Relaxed point defects in YN (Fm-3m)

Each is one defect in a periodic cell, named by the atoms that it adds and removes. Nearby atoms may have rearranged, and its site needn't be the most stable one. Unless it was free, the lattice is the bulk crystal's, which may come from another functional.

One N vacancy (N29Y30), relaxed in r2SCAN+rVV10:
59
Lattice="-2.4423 2.4423 -9.7692 7.3269 -7.3269 0 -19.5385 7.3269 -7.3269" pbc="T T T"
Y -12.214 2.354 -14.658
N -14.646 2.451 -14.651
N -17.076 4.888 -14.655
Y -14.74 4.883 -14.654
N -19.534 7.349 -14.653
Y -17.097 7.327 -14.655
Y -7.32 -0.002 -12.215
N -4.885 -0.011 -12.222
N -12.218 2.446 -12.216
Y -9.771 2.449 -12.223
N -7.329 2.443 -12.21
Y -14.643 2.455 -12.217
Y -17.094 4.896 -12.2
N -14.648 4.878 -12.223
N -9.78 4.883 -12.218
Y -19.527 7.328 -12.201
N -17.103 7.321 -12.21
Y -12.211 4.889 -12.121
Y -2.433 -2.433 -9.771
N 0 -2.439 -9.771
Y -9.767 -0.01 -9.78
N -7.327 0 -9.769
Y -4.887 0.01 -9.759
N -2.441 -0.003 -9.766
Y -12.221 2.433 -9.768
Y -7.32 2.438 -9.784
N -4.889 2.44 -9.768
N -17.092 4.887 -9.77
Y -14.661 4.889 -9.755
N -12.211 4.884 -9.789
N -19.54 7.33 -9.772
N -9.77 2.443 -9.749
Y -9.77 2.438 -7.417
Y -0.011 -2.455 -7.321
N -2.436 -2.446 -7.322
Y -12.204 0.004 -7.327
N -9.769 0.011 -7.316
Y -7.334 0.002 -7.323
N -4.878 0.006 -7.328
Y -2.454 -0.001 -7.338
N -12.2 2.444 -7.32
N -7.333 2.449 -7.315
Y -4.887 2.431 -7.339
N -14.652 4.884 -7.329
Y -12.209 4.878 -7.316
N 2.422 -4.888 -4.884
N -0.008 -2.451 -4.888
N -4.879 -2.448 -4.888
Y -2.44 -2.354 -4.88
N -7.333 0.005 -4.881
Y -4.884 0 -4.883
N -2.447 -0.022 -4.885
Y -7.241 2.444 -4.884
Y 2.452 -4.886 -2.435
N 4.885 -4.888 -2.441
Y -0.008 -2.446 -2.442
Y -2.44 0.01 -2.432
Y 4.875 -4.883 -0.007
Y 2.44 -2.452 -0.01
